Relaxed crystal structures

Cu2ZnMn3O8 (P4332), relaxed in r2SCAN+U:
{"group": "P4_332", "cell": {"a": 8.318}, "sites": [["Cu", "8c", 0.0074, 0.0074, 0.0074], ["Zn", "4b", 0.625, 0.625, 0.625], ["Mn", "12d", 0.125, 0.3816, 0.8684], ["O", "8c", 0.3843, 0.3843, 0.3843], ["O", "24e", 0.1534, 0.8554, 0.1242]]}
